Relaxed structures: amorphous Y47Al31Hf22 oxide

A learned potential made each cell by melting and quenching, and DFT then relaxed it at 0 K.

A cell of the glass, with its volume free (Al12Hf8O61Y18), relaxed in r2SCAN+rVV10:
99
Lattice="10.856 0 0 0 10.856 0 0 0 10.856" pbc="T T T"
O 1.697 0.108 0.141
Hf 10.693 9.601 0.127
O 6.792 0.934 0.249
Y 8.602 2.49 0.316
O 1.64 8.317 0.266
O 10.13 0.856 0.402
O 6.611 6.331 0.545
Y 4.816 7.778 0.551
O 6.819 9.063 0.743
Al 3.307 0.556 0.773
O 9.757 7.9 0.782
Y 10.489 5.68 0.913
O 2.829 2.355 1.002
O 4.328 9.931 1.346
O 4.547 4.388 1.45
O 1.677 5.131 1.433
O 10.291 3.319 1.556
Hf 6.507 4.699 1.758
Y 0.785 1.525 1.89
Hf 6.195 10.66 1.851
Y 8.003 7.644 1.968
Al 3.941 2.947 2.224
O 0.043 10.07 2.223
O 8.575 5.555 2.297
Y 2.144 8.974 2.325
O 5.203 1.755 2.41
O 7.522 3.012 2.369
O 3.769 7.252 2.494
O 2.665 0.379 2.589
O 7.94 0.168 3.019
O 6.391 8.643 3.232
Y 2.308 5.604 3.347
O 0.881 7.416 3.305
Al 9.667 10.625 3.386
Y 9.389 3.831 3.494
O 5.98 5.68 3.496
O 3.132 3.519 3.65
O 10.478 1.278 3.922
Al 3.717 0.109 4.015
O 5.5 0.112 4.146
Hf 6.671 2.008 4.075
Hf 5.11 7.323 4.094
O 0.51 4.6 4.155
O 3.368 9.248 4.212
O 9.384 9.095 4.325
Al 10.657 7.835 4.604
O 7.764 3.516 4.891
O 2.844 1.147 5.102
Y 7.145 9.768 5.109
Al 3.487 2.775 5.185
O 5.229 2.85 5.242
O 9.749 6.464 5.302
O 3.583 6.863 5.427
O 7.611 1.009 5.61
Al 10.82 5.027 5.738
Al 2.849 8.488 5.677
O 6.286 7.71 5.842
O 1.077 8.318 5.846
Y 0.714 1.669 5.9
O 10.351 3.441 6.398
O 2.505 3.375 6.472
Y 6.469 4.262 6.452
Y 8.242 7.286 6.932
O 3.758 9.261 6.921
O 0.745 5.697 7.111
O 10.149 0.488 7.245
O 8.16 9.654 7.206
Al 0.825 7.396 7.383
Hf 8.118 1.247 7.525
O 8.297 5.245 7.688
O 2.074 1.084 7.84
O 10.107 7.958 7.801
O 6.852 2.832 7.944
Y 4.621 7.318 7.868
Al 9.866 9.692 8.045
Al 2.654 2.734 8.083
O 5.597 5.382 8.099
O 2.245 7.726 8.341
O 6.489 0.501 8.426
Y 10.329 4.43 8.556
Y 2.941 10.074 8.79
O 7.096 7.398 8.856
O 9.266 2.32 8.989
O 4.064 3.147 9.012
O 0.615 9.84 8.985
O 1.327 3.22 9.195
Y 0.312 1.214 9.274
Hf 7.165 5.424 9.435
O 4.756 8.8 9.463
Y 6.97 9.532 9.466
Hf 5.678 2.017 9.571
O 9.116 9.953 9.657
O 0.78 5.829 9.865
Al 1.988 7.074 9.956
O 4.193 0.709 10.078
O 3.595 6.372 10.169
O 8.986 4.829 10.303
O 6.581 3.678 10.601
Y 2.82 4.333 10.635

A cell of the glass, with its volume free (Al12Hf9O63Y18), relaxed in r2SCAN+rVV10:
102
Lattice="10.9978 0 0 0 10.9978 0 0 0 10.9978" pbc="T T T"
O 5.374 6.238 0.099
O 10.855 0.127 0.251
O 8.271 7.948 0.291
Hf 1.614 10.187 0.362
Hf 1.781 4.471 0.476
Y 4.306 2.082 0.65
O 8.571 3.791 0.679
O 7.481 10.37 0.736
O 3.948 10.712 0.797
Y 10.399 2.101 1.041
Al 5.856 4.823 0.992
Y 3.615 7.287 0.952
Y 10.444 7.721 1.031
O 6.46 1.929 1.328
O 2.118 2.633 1.437
O 10.938 4.284 1.44
Al 7.175 8.797 1.397
O 1.702 8.364 1.468
O 4.457 4.103 1.749
O 5.399 8.602 1.765
Al 7.32 0.568 1.994
Al 8.708 4.789 2.138
O 2.398 5.532 2.172
O 6.994 5.207 2.267
O 1.592 10.929 2.325
O 8.925 1.086 2.398
Al 4.58 10.425 2.447
O 9.627 6.26 2.572
O 4.069 1.237 2.928
O 10.47 8.688 3.016
O 7.666 8.611 3.074
Hf 2.02 1.678 3.224
O 6.14 10.984 3.184
O 0.082 2.277 3.336
Al 3.727 4.607 3.331
O 9.041 3.973 3.645
Y 0.379 4.698 3.554
Y 1.521 9.043 3.551
O 3.801 9.451 3.72
Hf 9.091 7.634 4.036
Y 5.751 7.948 4.011
Al 5.505 1.617 4.073
Hf 9.17 1.953 4.185
O 2.322 3.722 4.184
O 4.631 6.008 4.156
O 7.174 2.215 4.324
O 4.843 3.386 4.354
Y 6.785 4.521 4.496
O 7.479 6.692 4.912
O 2.018 7.238 4.868
O 2.181 1.06 5.182
O 9.328 0.274 5.364
O 10.858 5.686 5.501
O 4.922 1.046 5.685
O 1.224 9.65 5.825
O 9.789 8.087 5.855
Y 3.504 10.248 5.851
O 10.177 2.658 5.969
Y 3.413 2.812 6.074
O 5.075 8.553 6.077
Hf 0.704 7.612 6.293
O 7.78 4.392 6.39
Y 3.802 6.609 6.381
Y 0.319 0.607 6.505
Al 8.447 0.124 6.871
Al 8.767 3.137 7.032
Y 0.629 4.295 7.053
O 2.846 4.768 7.116
Y 8.736 6.274 7.061
O 6.854 10.461 7.056
O 7.775 1.741 7.382
Al 6.206 8.874 7.42
O 1.584 2.217 7.647
O 4.973 3.017 7.621
O 2.337 7.829 7.596
Hf 5.754 1.222 7.679
O 7.623 7.961 7.753
O 4.05 10.92 7.816
O 5.234 6.367 8.008
O 0.179 6.469 8.017
O 9.77 10.845 7.994
O 9.821 3.959 8.118
Y 4.486 4.663 9.038
O 5.633 9.046 9.122
O 8.279 5.775 9.183
Al 1.848 2.174 9.4
Hf 1.497 7.369 9.416
O 5.466 1.014 9.71
Y 6.8 7.146 9.655
Hf 4.26 10.338 9.717
O 2.345 0.558 9.958
O 3.085 3.267 10.097
Y 9.838 4.719 10.084
Y 9.165 10.517 10.091
O 0.547 3.125 10.179
O 0.277 8.833 10.201
O 2.939 8.773 10.236
O 2.796 5.967 10.259
O 8.651 1.601 10.386
O 6.05 3.733 10.55
O 0.38 6.142 10.762
Al 7.368 2.612 10.983

A cell of the glass, with its volume free (Al12Hf8O61Y18), relaxed in r2SCAN+rVV10:
99
Lattice="10.8649 0 0 0 10.8649 0 0 0 10.8649" pbc="T T T"
Hf 1.795 3.035 0.084
Y 7.728 9.998 0.16
Al 10.689 8.314 0.281
Y 5.314 1.533 0.395
Y 6.524 6.193 0.423
Y 3.181 8.74 0.777
Al 0.764 0.278 1.001
O 8.142 4.41 0.974
O 7.394 1.315 1.13
Al 1.007 5.849 1.365
O 9.925 0.324 1.539
O 2.175 4.5 1.525
O 4.578 10.398 1.521
O 5.463 4.704 1.637
O 4.868 7.483 1.619
O 1.646 1.814 1.773
O 8.069 6.899 1.913
O 10.327 8.351 2.05
O 2.097 7.126 2.073
O 1.821 10.142 2.082
Al 8.884 5.331 2.24
O 4.729 2.213 2.37
O 7.726 9.68 2.374
O 10.634 5.287 2.466
Y 3.868 5.785 2.721
Hf 8.473 0.916 2.754
Al 8.726 8.277 2.789
Al 5.799 3.501 2.889
O 9.566 2.59 3.019
Y 3.261 0.714 3.093
Y 0.78 3.284 3.249
Y 5.524 9.061 3.156
Y 1.252 8.622 3.567
O 7.175 2.632 3.688
O 8.383 5.105 3.967
O 5.065 4.515 4.191
O 3.43 9.597 4.19
O 2.414 4.256 4.337
Al 8.776 3.422 4.49
O 4.784 7.392 4.481
O 8.175 7.999 4.504
O 1.44 1.2 4.693
O 6.361 10.352 4.733
O 8.775 0.511 4.841
O 10.649 9.449 4.902
O 4.243 1.578 5.037
O 10.485 3.591 5.192
Al 8.722 6.386 5.181
O 10.407 6.658 5.403
O 2.087 7.65 5.447
Hf 10.709 0.438 5.603
Y 6.494 1.644 5.567
Hf 3.864 3.49 5.613
Al 3.707 8.413 5.627
Y 1.274 5.4 5.848
Y 5.595 6.002 5.913
Hf 7.822 9.639 5.923
O 8.289 3.073 6.217
Y 2.87 0.583 6.5
O 5.698 3.611 6.475
O 7.693 5.984 6.535
O 3.403 5.143 6.669
Y 0.293 8.179 6.831
O 4.033 9.78 6.813
Al 9.982 3.195 7.006
O 4.409 7.381 7.141
O 1.049 10.335 7.106
O 7.067 0.344 7.202
O 6.882 8.41 7.209
O 10.334 1.484 7.282
O 3.327 2.503 7.423
O 0.581 4.143 7.45
O 9.316 9.381 7.365
O 1.496 6.607 7.955
Y 7.193 4.252 8.052
O 9.923 6.748 8.253
Hf 3.383 6.291 8.495
Y 5.22 9.077 8.506
Hf 8.205 7.652 8.631
O 9.316 3.819 8.653
Al 7.137 0.971 8.809
Al 3.715 3.514 8.815
O 4.881 4.872 8.903
Y 10.58 10.783 8.921
Hf 0.157 5.257 9.055
O 6.793 2.564 9.442
O 2.318 4.549 9.438
O 7.527 5.942 9.37
O 8.66 0.652 9.621
O 3.716 7.9 9.7
O 5.968 10.857 9.725
O 6.752 8.289 10.038
O 9.342 8.765 10.102
O 3.602 2.403 10.188
O 0.637 1.395 10.359
Y 8.979 2.788 10.674
O 0.925 9.636 10.666
O 0.047 4.042 10.768
O 0.465 6.7 10.776

A cell of the glass, with its volume free (Al12Hf9O63Y18), relaxed in r2SCAN+rVV10:
102
Lattice="10.9929 0 0 0 10.9929 0 0 0 10.9929" pbc="T T T"
O 4 7.053 0.16
Al 2.383 7.69 0.345
O 6.547 8.342 0.301
O 2.396 4.599 0.475
O 7.486 10.697 0.481
O 1.571 1.156 0.564
O 1.777 9.315 0.631
O 8.182 2.728 0.732
O 5.511 4.625 1.125
Al 5.178 7.786 1.232
O 10.777 4.859 1.268
O 8.048 5.357 1.429
Y 3.204 0.083 1.488
Hf 3.89 3.559 1.62
Al 1.406 5.331 1.735
O 9.892 7.859 1.663
O 10.366 10.353 1.745
O 4.4 9.221 1.818
O 1.785 7.046 1.942
Y 8.182 9.234 2.073
Hf 9.238 3.772 2.207
Hf 0.636 8.796 2.333
O 4.231 1.818 2.536
O 10.469 2.193 2.474
Hf 6.535 5.29 2.835
O 5.758 7.163 2.788
Al 9.908 0.609 2.877
O 2.246 4.341 2.926
O 8.228 0.159 3.169
O 2.141 10.046 3.313
O 7.494 3.518 3.377
O 4.78 4.236 3.603
Y 3.921 8.604 3.864
Y 5.848 2.184 4.126
O 9.918 4.173 4.148
O 0.579 8.2 4.193
Al 3.226 4.801 4.356
O 10.62 0.431 4.498
O 7.621 5.825 4.503
Y 0.499 2.624 4.553
O 3.481 6.513 4.618
O 8.575 8.63 4.557
O 5.669 9.358 4.893
Y 10.139 7.199 5.287
O 7.838 1.915 5.426
O 2.229 3.792 5.434
Y 1.173 10.041 5.432
Y 8.43 10.789 5.38
Hf 8.267 4.06 5.548
Y 6.847 7.6 5.544
O 4.968 1.374 5.94
O 6.234 3.705 5.977
O 3.06 8.974 5.974
O 2.025 0.817 6.454
O 10.663 2.815 6.51
O 9.519 5.422 6.507
Hf 3.346 6.995 6.636
O 1.286 6.619 6.699
O 10.758 8.724 6.808
Y 3.395 2.684 6.958
O 4.075 5.12 6.98
Y 4.906 10.091 6.969
O 6.922 10.916 7.016
O 5.223 7.766 7.07
Hf 6.656 1.887 7.23
O 7.118 5.78 7.19
O 9.55 0.002 7.394
Y 0.469 4.654 7.476
Al 5.722 4.691 7.465
O 8.262 8.022 7.548
O 8.232 3.076 7.722
Al 9.49 9.308 7.945
Al 8.73 6.2 7.958
Al 2.089 0.338 8.159
Hf 9.921 1.924 8.206
O 5.21 3.041 8.213
O 3.75 0.864 8.485
Hf 0.929 7.811 8.469
O 2.199 3.82 8.598
O 10.413 6.381 8.611
O 2.912 7.199 8.608
O 1.629 9.747 8.683
O 0.833 1.279 8.919
Y 6.354 7.492 8.989
O 5.735 9.549 9.047
O 10.486 3.609 9.234
O 5.593 5.381 9.222
O 10.173 8.878 9.516
O 6.664 1.678 9.629
Y 3.499 5.277 9.614
O 8.118 6.061 9.67
Al 4.82 1.603 9.77
O 9.481 0.993 10.015
Y 1.2 2.944 10.416
O 1.123 6.939 10.384
Y 7.043 4.287 10.538
Y 0.236 10.664 10.508
O 4.027 2.854 10.726
Al 6.033 10.047 10.687
Al 7.956 1.241 10.797
O 4.775 0.244 10.948
Y 9.922 6.544 10.888

A cell of the glass, with its volume free (Al12Hf8O61Y18), relaxed in r2SCAN+rVV10:
99
Lattice="10.7631 0 0 0 10.7631 0 0 0 10.7631" pbc="T T T"
O 10.562 10.096 0.242
O 4.475 7.607 0.275
O 2.132 1.614 0.394
O 10.003 2.669 0.391
Al 0.959 2.973 0.456
O 1.662 6.741 0.5
Hf 8.186 4.033 0.748
Y 4.439 2.684 0.759
Hf 9.091 0.86 0.924
O 6.895 5.737 0.917
O 2.575 9.296 0.931
O 4.019 4.876 1.097
O 9.818 5.389 1.191
Y 7.618 7.81 1.159
Hf 0.604 8.414 1.64
O 5.753 9.192 1.594
O 7.65 2.102 1.704
O 1.451 3.794 1.914
Al 4.087 8.52 1.878
Hf 2.464 5.543 2.199
O 9.538 7.907 2.15
Y 2.253 0.381 2.449
Y 6.356 0.291 2.525
O 4.316 1.197 2.467
O 10.347 1.278 2.569
O 8.446 10.374 2.591
O 5.618 3.367 2.747
O 3.835 7.006 2.781
O 8.354 4.29 2.85
O 1.036 6.867 2.975
Y 5.582 5.59 3.135
Hf 9.543 6.026 3.11
O 0.886 9.533 3.193
O 7.489 6.829 3.278
O 3.557 9.493 3.443
Al 7.238 3.126 3.509
Y 0.521 2.819 3.849
Al 9.22 0.559 3.938
O 3.22 4.606 3.926
O 2.29 1.724 4.136
O 7.606 1.579 4.277
O 10.592 4.755 4.277
Y 4.185 2.556 4.385
O 6.224 9.747 4.5
Y 1.816 8.234 4.757
Y 7.999 8.33 4.781
Al 4.532 9.923 4.822
O 6.539 4.167 4.894
O 9.832 7.095 4.97
O 10.453 1.272 5.091
O 4.785 6.295 5.446
O 8.809 10.222 5.411
Al 3.341 5.322 5.56
O 4.639 0.732 5.697
O 1.858 6.231 5.872
Hf 10.61 5.472 6.139
Al 7.015 5.232 6.182
O 3.716 9.105 6.17
Y 6.945 0.68 6.31
O 7.191 7.064 6.389
O 0.769 9.278 6.421
O 3.778 3.793 6.479
O 8.685 4.901 6.744
Hf 10.251 0.246 6.753
O 0.493 3.746 6.919
O 8.738 1.434 7.226
Y 5.126 7.561 7.222
Al 4.101 10.501 7.37
O 6.094 5.087 7.747
O 5.83 9.99 7.674
Al 5.061 3.639 7.768
Al 0.181 8.354 7.77
O 6.12 2.238 7.855
O 10.461 6.677 7.863
O 3.062 0.967 8.03
Y 2.2 2.967 8.052
O 9.542 9.408 8.147
O 0.444 1.206 8.358
Y 8.171 6.507 8.41
Y 9.62 2.898 8.534
O 3.669 6.524 8.594
O 3.677 9.423 8.961
O 4.051 3.64 9.214
O 6.416 7.507 9.216
O 1.112 8.559 9.226
Al 6.58 1.993 9.568
O 8.824 4.725 9.596
Y 1.84 10.748 9.632
O 1.017 3.899 9.711
O 8.251 1.626 9.85
Hf 2.895 7.761 9.871
Al 9.371 9.291 9.896
Y 5.75 9.57 9.957
Y 5.263 5.569 10.11
Y 10.761 5.846 10.088
O 9.223 7.562 10.18
O 5.495 0.944 10.492
O 6.376 3.524 10.473
O 7.917 9.87 10.703

A cell of the glass, with its volume free (Al12Hf9O63Y18), relaxed in r2SCAN+rVV10:
102
Lattice="10.9323 0 0 0 10.9323 0 0 0 10.9323" pbc="T T T"
O 6.528 4.379 0.294
O 8.676 1.083 0.418
Al 7.564 2.7 0.385
Y 2.496 8.351 0.789
Y 10.692 10.927 0.812
O 3.555 3.622 0.916
O 9.633 6.133 1.039
O 4.679 8.162 1.001
Hf 10.12 4.066 1.067
O 2.298 6.092 1.069
O 6.682 10.202 1.156
O 0.093 2.221 1.371
Y 8.45 8.108 1.385
O 6.213 2.276 1.664
O 2.574 0.917 1.862
O 8.294 3.362 2.047
Al 6.598 4.286 2.08
O 0.626 8.577 2.093
Al 3.146 4.901 2.184
O 9.195 9.998 2.434
Hf 5.408 9.26 2.498
Y 7.962 0.947 2.572
Y 4.206 2.216 2.567
Y 0.359 6.436 2.597
O 4.918 4.511 2.904
O 6.918 8.025 2.91
O 3.27 8.919 2.918
O 10.61 4.383 3.125
O 0.529 0.126 3.164
O 7.349 5.424 3.249
O 2.422 3.601 3.288
O 4.739 0.129 3.363
Hf 2.512 10.707 3.534
Y 0.619 2.278 3.596
O 2.384 5.977 3.604
Hf 10.532 9.316 3.757
O 9.925 7.412 4.008
O 9.372 1.929 4.166
O 7.26 0.056 4.453
Y 8.787 4.079 4.463
Hf 6.521 6.897 4.53
O 5.44 2.443 4.621
Al 5.148 4.313 4.733
O 5.184 8.607 4.665
Al 5.691 0.677 4.752
O 2.66 1.271 4.807
Al 2.238 4.587 4.855
Y 3.121 7.65 4.884
O 4.762 6.122 5.047
O 1.475 9.37 5.022
O 6.73 4.743 5.545
O 1.014 3.472 5.741
O 3.685 4.023 5.724
O 9.861 9.624 5.652
Y 8.759 0.617 5.969
O 9.814 5.467 6.116
O 1.911 5.881 6.124
O 7.275 7.777 6.148
O 5.199 0.213 6.355
O 0.035 0.792 6.487
O 8.024 2.578 6.497
Y 9.367 7.588 6.496
Y 3.935 2.003 6.605
Al 0.66 10.042 6.564
Y 5.576 9.068 6.878
Al 0.88 2.181 7.026
Al 6.886 3.817 7.019
O 3.684 7.86 7.146
Hf 0.425 5.03 7.227
Y 4.04 5.572 7.636
O 2.124 10.148 7.645
O 5.306 3.488 7.721
O 0.107 8.709 7.714
O 2.285 1.756 7.906
O 10.877 3.248 8.077
O 7.901 4.405 8.245
O 8.441 0.283 8.286
Y 8.88 2.475 8.649
Hf 2.131 8.271 8.564
O 1.203 6.205 8.671
O 5.761 6.444 8.74
O 9.21 7.166 8.711
Al 2.587 0.22 9.125
O 6.138 9.512 9.051
O 3.138 4.369 9.262
Al 10.211 8.445 9.363
Y 7.855 5.769 9.837
O 3.303 6.992 9.799
O 3.277 9.5 9.781
O 3.726 1.381 9.926
O 6.851 1.852 9.864
Y 4.925 3.157 9.997
Hf 5.272 7.939 10.019
Hf 7.498 10.755 10.035
O 1.099 0.489 10.129
Al 2.104 5.534 10.181
O 0.81 8.401 10.221
O 8.908 3.648 10.486
O 9.208 9.478 10.46
O 0.818 4.389 10.838
Y 1.915 2.42 10.893
O 7.01 7.478 10.893
